Relaxed structures from a DFT study of CO2 adsorbed on W(110)

They can include metastable forms and reference structures, such as a clean host or a free molecule. Learned potentials proposed many of the starting structures, and made any amorphous part.

A slab (CO2W64), relaxed in rev-vdW-DF2 with the first 32 atoms held:
67
Lattice="10.9878 0 0 -3.6626 10.3594 0 0 0 22.5" pbc="T T F"
W 0 0 6
W 2.747 0 6
W 5.494 0 6
W 8.241 0 6
W -0.916 2.59 6
W 1.831 2.59 6
W 4.578 2.59 6
W 7.325 2.59 6
W -1.831 5.18 6
W 0.916 5.18 6
W 3.663 5.18 6
W 6.41 5.18 6
W -2.747 7.769 6
W 0 7.769 6
W 2.747 7.769 6
W 5.494 7.769 6
W 0.916 1.295 8.243
W 3.663 1.295 8.243
W 6.41 1.295 8.243
W 9.156 1.295 8.243
W 0 3.885 8.243
W 2.747 3.885 8.243
W 5.494 3.885 8.243
W 8.241 3.885 8.243
W -0.916 6.475 8.243
W 1.831 6.475 8.243
W 4.578 6.475 8.243
W 7.325 6.475 8.243
W -1.831 9.064 8.243
W 0.916 9.064 8.243
W 3.663 9.064 8.243
W 6.41 9.064 8.243
W 0.024 7.804 10.439
W 2.745 0.005 10.484
W 5.499 0.007 10.493
W 1.823 2.596 10.484
W 4.574 2.593 10.49
W 7.318 2.58 10.481
W 10.063 2.601 10.509
W 0.907 5.184 10.5
W 3.66 5.179 10.481
W 6.423 5.175 10.509
W 9.151 5.173 10.512
W -2.74 7.763 10.5
W 2.752 7.769 10.485
W 5.502 7.764 10.484
W 4.582 10.357 10.49
W 7.325 10.357 10.481
W 3.654 1.29 12.649
W 6.404 1.287 12.649
W 9.138 1.264 12.633
W 5.471 3.857 12.634
W 1.827 6.473 12.65
W -1.831 9.06 12.65
W 0.913 9.061 12.636
W 3.661 9.055 12.649
W 0.895 1.286 12.652
W 0.065 3.822 12.742
W 2.719 3.886 12.658
W -0.884 6.52 12.68
W 4.576 6.453 12.652
W 7.244 6.515 12.741
W 6.42 9.038 12.659
W 8.237 3.879 12.751
C -1.741 5.31 14.154
O -1.251 4.055 14.436
O 7.901 5.354 14.436

A slab (CO2W64), relaxed in rev-vdW-DF2 with the first 32 atoms held:
67
Lattice="10.9878 0 0 -3.6626 10.3594 0 0 0 22.5" pbc="T T F"
W 0 0 6
W 2.747 0 6
W 5.494 0 6
W 8.241 0 6
W -0.916 2.59 6
W 1.831 2.59 6
W 4.578 2.59 6
W 7.325 2.59 6
W -1.831 5.18 6
W 0.916 5.18 6
W 3.663 5.18 6
W 6.41 5.18 6
W -2.747 7.769 6
W 0 7.769 6
W 2.747 7.769 6
W 5.494 7.769 6
W 0.916 1.295 8.243
W 3.663 1.295 8.243
W 6.41 1.295 8.243
W 9.156 1.295 8.243
W 0 3.885 8.243
W 2.747 3.885 8.243
W 5.494 3.885 8.243
W 8.241 3.885 8.243
W -0.916 6.475 8.243
W 1.831 6.475 8.243
W 4.578 6.475 8.243
W 7.325 6.475 8.243
W -1.831 9.064 8.243
W 0.916 9.064 8.243
W 3.663 9.064 8.243
W 6.41 9.064 8.243
W 2.772 7.812 10.433
W 5.489 0.011 10.487
W 8.244 0.007 10.49
W 1.823 2.591 10.503
W 4.551 2.605 10.502
W 7.314 2.591 10.486
W 10.058 2.564 10.46
W -1.818 5.173 10.501
W 0.923 5.165 10.504
W 3.652 5.184 10.504
W 6.41 5.18 10.482
W -2.725 7.757 10.495
W 0.013 7.76 10.505
W 5.506 7.769 10.486
W -3.657 10.349 10.489
W -0.915 10.354 10.488
W 0.902 1.282 12.644
W 9.153 1.284 12.641
W 8.196 3.857 12.639
W 4.597 6.493 12.641
W 1.906 6.561 12.644
W 3.664 9.074 12.634
W 3.644 1.299 12.661
W 6.402 1.292 12.656
W -0.06 3.814 12.662
W 5.469 3.899 12.656
W -0.933 6.448 12.742
W 7.353 6.446 12.655
W -1.811 9.034 12.659
W 0.918 9.082 12.658
W 6.421 9.056 12.652
W 2.775 3.859 12.84
C 1.385 5.218 14.177
O -0.007 5.125 14.331
O 2.122 4.328 14.791

A slab (CO2W64), relaxed in rev-vdW-DF2 with the first 32 atoms held:
67
Lattice="10.9878 0 0 -3.6626 10.3594 0 0 0 22.5" pbc="T T F"
W 0 0 6
W 2.747 0 6
W 5.494 0 6
W 8.241 0 6
W -0.916 2.59 6
W 1.831 2.59 6
W 4.578 2.59 6
W 7.325 2.59 6
W -1.831 5.18 6
W 0.916 5.18 6
W 3.663 5.18 6
W 6.41 5.18 6
W -2.747 7.769 6
W 0 7.769 6
W 2.747 7.769 6
W 5.494 7.769 6
W 0.916 1.295 8.243
W 3.663 1.295 8.243
W 6.41 1.295 8.243
W 9.156 1.295 8.243
W 0 3.885 8.243
W 2.747 3.885 8.243
W 5.494 3.885 8.243
W 8.241 3.885 8.243
W -0.916 6.475 8.243
W 1.831 6.475 8.243
W 4.578 6.475 8.243
W 7.325 6.475 8.243
W -1.831 9.064 8.243
W 0.916 9.064 8.243
W 3.663 9.064 8.243
W 6.41 9.064 8.243
W 2.764 0.01 10.468
W 5.499 -0.001 10.484
W -0.915 2.589 10.478
W 1.831 2.596 10.489
W 4.578 2.59 10.489
W 7.328 2.585 10.484
W 0.91 5.183 10.483
W 3.657 5.177 10.489
W 6.406 5.16 10.468
W 9.137 5.189 10.495
W -0.015 7.785 10.495
W 2.748 7.77 10.478
W 5.508 7.752 10.505
W 8.234 7.774 10.52
W -3.642 10.352 10.505
W 4.582 10.356 10.482
W 0.92 1.324 12.634
W 3.67 1.297 12.64
W 6.419 1.288 12.65
W 5.495 3.877 12.64
W 8.235 3.877 12.647
W -0.884 6.452 12.635
W 4.552 6.461 12.634
W 0.922 9.072 12.647
W 9.163 1.294 12.654
W -0.002 3.885 12.65
W 2.748 3.884 12.655
W 1.831 6.477 12.65
W 3.665 9.059 12.654
W 6.366 9.095 12.703
W 7.314 6.416 12.796
W -1.78 9.094 12.796
C 7.503 8.291 14.321
O 7.324 7.026 14.726
O -2.351 8.883 14.725

A slab (CO2W64), relaxed in rev-vdW-DF2 with the first 32 atoms held:
67
Lattice="10.9878 0 0 -3.6626 10.3594 0 0 0 22.5" pbc="T T F"
W 0 0 6
W 2.747 0 6
W 5.494 0 6
W 8.241 0 6
W -0.916 2.59 6
W 1.831 2.59 6
W 4.578 2.59 6
W 7.325 2.59 6
W -1.831 5.18 6
W 0.916 5.18 6
W 3.663 5.18 6
W 6.41 5.18 6
W -2.747 7.769 6
W 0 7.769 6
W 2.747 7.769 6
W 5.494 7.769 6
W 0.916 1.295 8.243
W 3.663 1.295 8.243
W 6.41 1.295 8.243
W 9.156 1.295 8.243
W 0 3.885 8.243
W 2.747 3.885 8.243
W 5.494 3.885 8.243
W 8.241 3.885 8.243
W -0.916 6.475 8.243
W 1.831 6.475 8.243
W 4.578 6.475 8.243
W 7.325 6.475 8.243
W -1.831 9.064 8.243
W 0.916 9.064 8.243
W 3.663 9.064 8.243
W 6.41 9.064 8.243
W 6.441 5.218 10.433
W 5.483 0.01 10.501
W 8.222 0.017 10.495
W 10.976 0.002 10.489
W 1.835 2.583 10.503
W 4.562 2.591 10.504
W 7.312 2.599 10.505
W 10.067 2.589 10.488
W -1.82 5.178 10.487
W 0.939 5.16 10.502
W 3.67 5.171 10.505
W -2.741 7.775 10.49
W 0.005 7.759 10.486
W 2.747 7.771 10.482
W 5.489 7.78 10.486
W -0.935 10.338 10.46
W 0.908 1.278 12.644
W 5.55 3.984 12.644
W 4.589 6.499 12.642
W 7.334 6.479 12.633
W 0.904 9.013 12.639
W -1.84 9.058 12.641
W 3.616 1.216 12.662
W 6.391 1.27 12.742
W 9.121 1.305 12.659
W 0.01 3.869 12.661
W 8.257 3.893 12.658
W -0.916 6.468 12.656
W 1.853 6.457 12.656
W 3.627 9.081 12.655
W 6.397 9.072 12.652
W 2.714 3.904 12.841
C 4.459 3.047 14.178
O 4.837 1.704 14.331
O 3.376 3.446 14.795
